Relaxed crystal structures

ZrSnSe4 (Imm2), relaxed in r2SCAN:
{"group": "Imm2", "cell": {"a": 3.82, "b": 5.65, "c": 15.441}, "sites": [["Zr", "2a", 0, 0, 0], ["Sn", "2a", 0, 0, 0.3228], ["Se", "2b", 0, 0.5, 0.3744], ["Se", "2b", 0, 0.5, 0.9468], ["Se", "4d", 0, 0.2923, 0.6069]]}

ZrSnSe4 (P2/m), relaxed in r2SCAN:
{"group": "P2/m", "cell": {"a": 6.714, "b": 3.811, "c": 6.479, "beta": 88.12}, "sites": [["Zr", "1a", 0, 0, 0], ["Sn", "1e", 0.5, 0.5, 0], ["Se", "2m", 0.3298, 0, 0.2413], ["Se", "2n", 0.8336, 0.5, 0.2436]]}

ZrSnSe4 (P-3m1), relaxed in r2SCAN:
{"group": "P-3m1", "cell": {"a": 3.825, "c": 12.941}, "sites": [["Zr", "1a", 0, 0, 0], ["Sn", "1b", 0, 0, 0.5], ["Se", "2d", "1/3", "2/3", 0.1202], ["Se", "2d", "1/3", "2/3", 0.622]]}

ZrSnTe4 (Cmc21), relaxed in r2SCAN:
{"group": "Cmc2_1", "cell": {"a": 4.097, "b": 17.074, "c": 11.556}, "sites": [["Zr", "4a", 0, 0.1524, 0], ["Sn", "4a", 0, 0.2744, 0.1908], ["Te", "4a", 0, 0.1148, 0.7359], ["Te", "4a", 0, 0.2281, 0.4308], ["Te", "4a", 0, 0.3974, 0.6788], ["Te", "4a", 0, 0.4742, 0.4719]]}
